Relaxed point defects in La2Pd2O7 (Fd-3m)

Each is one defect in a periodic cell, named by the atoms that it adds and removes. Nearby atoms may have rearranged, and its site needn't be the most stable one. Unless it was free, the lattice is the bulk crystal's, which may come from another functional.

One interstitial O atom (La16O57Pd16, charge -1, atomic moments summing to 0.9 μB), loosely relaxed in r2SCAN:
89
Lattice="0 10.5089 0 -10.5089 0 0 0 0 10.5089" pbc="T T T"
Pd -2.626 2.608 -0.001
Pd -7.9 7.882 -0.001
La -5.253 5.256 0.052
O -1.324 3.938 0.844
O -6.57 9.183 0.846
O -3.794 6.713 1.166
O -9.189 1.323 1.321
O -6.097 1.287 1.312
O -1.776 1.298 1.304
O -3.937 3.398 1.308
O -9.221 4.412 1.312
O -7.111 6.571 1.309
O -0.839 6.577 1.302
O -9.21 8.732 1.304
O -3.931 9.669 1.302
O -6.708 3.8 1.82
O -1.294 9.214 1.776
O -4.976 5.532 2.348
Pd -5.272 2.59 2.644
La -0.011 2.636 2.62
Pd -7.918 5.236 2.644
La -2.68 5.257 2.623
La -5.249 7.827 2.624
Pd -0.01 7.882 2.621
La -7.877 10.499 2.615
Pd -2.626 10.498 2.622
O -3.941 1.286 3.467
O -9.223 6.567 3.467
O -1.313 0.836 3.938
O -1.323 3.942 3.937
O -1.326 7.038 3.943
O -9.671 9.194 3.938
O -6.568 9.186 3.942
O -3.472 9.183 3.944
O -6.582 1.748 3.954
O -8.759 3.927 3.954
O -4.447 3.8 4.08
O -6.708 6.061 4.08
O -9.194 1.313 4.397
O -3.935 6.572 4.483
Pd -10.502 0.005 5.247
La -0.015 5.262 5.245
La -5.242 10.499 5.25
Pd -7.889 2.619 5.261
La -2.621 2.626 5.251
Pd -5.271 5.237 5.29
La -7.886 7.878 5.258
Pd -2.627 7.882 5.275
O -6.582 3.927 6.131
O -1.3 9.209 6.101
O -7.025 1.314 6.566
O -3.95 1.324 6.563
O -0.829 1.321 6.558
O -9.194 3.482 6.566
O -3.939 4.412 6.594
O -9.19 6.552 6.561
O -6.095 6.568 6.594
O -1.775 6.578 6.583
O -3.931 8.734 6.584
O -9.185 9.679 6.557
O -1.314 3.942 7.044
O -6.566 9.194 7.044
Pd -7.875 0.006 7.874
La -2.613 0.027 7.856
Pd -10.502 2.632 7.874
La -5.249 2.639 7.895
La -7.873 5.262 7.894
Pd -2.625 5.259 7.891
La -10.478 7.895 7.851
Pd -5.248 7.883 7.891
O -9.187 1.321 8.709
O -3.93 6.577 8.72
O -1.25 9.256 9.131
O -6.566 0.837 9.194
O -1.3 1.782 9.182
O -9.671 3.942 9.194
O -6.567 3.944 9.205
O -3.47 3.938 9.207
O -1.292 6.104 9.174
O -6.57 7.038 9.207
O -8.725 9.209 9.182
O -4.404 9.215 9.176
O -3.932 1.299 9.656
O -9.209 6.577 9.656
La -2.569 7.937 10.449
La -10.483 0.026 10.497
La -7.879 2.626 10.5
Pd -0.008 5.259 10.507
Pd -5.249 10.499 10.508

La in place of one O atom (La17O55Pd16, charge +3), relaxed in r2SCAN:
88
Lattice="0 10.5089 0 -10.5089 0 0 0 0 10.5089" pbc="T T T"
La -0.022 0.032 0.044
Pd -0.018 5.284 0.049
La -5.235 5.182 0.077
La -2.558 7.83 0.057
Pd -8.005 7.758 0.253
La -4.842 0.66 0.68
O -6.617 9.242 0.85
O -1.319 3.977 0.886
O -4.032 3.386 1.225
O -1.797 1.249 1.266
O -9.109 1.303 1.316
O -3.945 6.535 1.321
O -9.263 4.438 1.383
O -7.057 6.507 1.411
O -0.836 6.576 1.372
O -9.261 8.672 1.42
O -3.747 9.439 1.485
O -6.686 3.861 1.76
O -1.182 9.212 1.893
La -0.031 2.62 2.635
Pd -5.366 2.634 2.654
Pd -7.898 5.217 2.685
La -2.642 5.222 2.681
La -5.191 7.826 2.716
Pd 0.001 7.833 2.726
Pd -2.53 10.421 2.735
La -8.101 10.463 2.834
O -4.043 1.198 3.395
O -9.148 6.565 3.561
O -6.692 1.734 3.877
O -8.762 3.924 3.944
O -6.563 9.193 3.937
O -1.319 0.874 3.995
O -1.273 3.937 3.958
O -6.527 6.052 3.967
O -1.308 6.991 3.983
O -4.27 4.036 4.056
O -9.695 9.146 4.057
O -3.396 9.208 4.058
O -9.265 1.371 4.451
O -3.908 6.622 4.458
La -5.245 0.056 5.207
Pd -7.897 2.669 5.239
La -2.648 2.662 5.237
Pd -0.016 0.033 5.301
La -10.49 5.254 5.282
Pd -5.174 5.274 5.29
La -7.83 7.813 5.256
Pd -2.554 7.873 5.292
O -6.527 3.955 6.077
O -1.253 9.186 6.149
O -7.055 1.401 6.532
O -3.86 8.713 6.548
O -3.947 1.305 6.55
O -0.833 1.358 6.588
O -9.137 3.551 6.593
O -3.912 4.45 6.64
O -9.154 6.603 6.623
O -6.048 6.583 6.583
O -1.705 6.593 6.608
O -9.173 9.75 6.557
O -1.311 3.961 7.021
O -6.475 9.319 7.306
La -2.556 0.043 7.844
Pd -8.001 0.233 7.777
La -5.193 2.695 7.845
La -7.811 5.264 7.842
Pd -5.04 7.779 7.792
Pd -10.504 2.708 7.85
Pd -2.556 5.276 7.887
La -10.496 7.891 7.906
O -9.256 1.413 8.681
O -3.859 6.526 8.719
O -1.188 1.868 9.221
O -6.56 3.922 9.213
O -9.693 4.042 9.165
O -3.398 4.033 9.219
O -1.257 6.128 9.204
O -4.47 9.17 9.198
O -1.303 9.214 9.23
O -6.616 0.829 9.277
O -6.48 7.281 9.321
O -8.515 9.296 9.307
Pd -6.457 9.332 9.354
O -3.75 1.461 9.456
O -9.181 6.547 9.767
Pd -2.532 2.713 10.437
La -8.099 2.816 10.474

Pd in place of one O atom (La16O55Pd17, charge +6), loosely relaxed in r2SCAN:
88
Lattice="0 10.5089 0 -10.5089 0 0 0 0 10.5089" pbc="T T T"
La -5.241 5.268 0.012
O -1.271 3.95 0.762
O -6.559 9.24 0.763
O -6.044 1.42 1.207
O -9.088 4.465 1.206
O -3.895 3.5 1.288
O -0.839 6.532 1.29
O -7.008 6.615 1.288
O -3.916 6.593 1.304
O -3.977 9.67 1.29
O -1.319 1.084 1.545
O -9.425 9.19 1.545
O -6.546 3.963 1.763
O -1.436 9.073 2.032
La -7.596 0.145 2.485
La -10.365 2.916 2.483
Pd -5.227 2.677 2.596
La -2.661 5.222 2.609
Pd -7.832 5.282 2.596
La -5.287 7.849 2.609
Pd -0.082 7.689 2.709
Pd -2.82 10.427 2.709
Pd -0.126 10.385 2.756
O -3.978 1.336 3.465
O -9.173 6.531 3.465
O -1.217 3.849 3.84
O -6.661 9.293 3.84
O -6.559 1.863 3.897
O -8.646 3.95 3.897
O -4.404 3.95 3.936
O -6.559 6.106 3.936
O -9.424 1.086 3.957
O -1.355 6.874 3.98
O -3.634 9.154 3.98
O -1.438 0.597 4.067
O -9.912 9.071 4.066
O -3.949 6.56 4.44
Pd -7.808 2.702 5.229
Pd -5.248 5.26 5.244
La -5.286 0.015 5.286
La -2.635 2.675 5.262
La -10.493 5.222 5.286
Pd -2.667 7.841 5.293
La -7.833 7.874 5.262
Pd -0.082 10.427 5.45
O -6.56 3.949 6.082
O -1.355 9.153 6.261
O -7.009 1.337 6.52
O -3.916 1.321 6.542
O -9.171 3.5 6.521
O -9.187 6.593 6.542
O -0.839 1.335 6.607
O -3.945 4.421 6.571
O -6.087 6.564 6.571
O -1.815 6.559 6.573
O -3.949 8.693 6.573
O -9.173 9.67 6.607
O -1.308 3.95 7.03
O -6.559 9.201 7.031
Pd -7.832 0.031 7.855
La -2.66 0.014 7.912
La -5.242 2.612 7.865
Pd -10.478 2.677 7.855
La -7.893 5.268 7.867
Pd -2.617 5.26 7.874
La -10.493 7.848 7.913
Pd -5.248 7.891 7.874
O -9.089 1.42 8.672
O -3.945 6.564 8.712
O -6.546 0.865 9.173
O -1.27 1.863 9.187
O -6.608 3.9 9.234
O -3.455 3.949 9.185
O -9.643 3.964 9.172
O -1.309 6.105 9.185
O -6.559 7.055 9.186
O -8.646 9.24 9.188
O -4.404 9.2 9.186
O -1.216 9.293 9.287
O -3.894 1.339 9.634
O -9.169 6.615 9.635
La -10.367 0.144 10.222
La -7.823 2.686 10.449
Pd -2.603 2.703 10.432
Pd -7.806 7.907 10.433
Pd -5.227 0.031 10.458
Pd -10.477 5.282 10.458
La -2.636 7.873 10.459
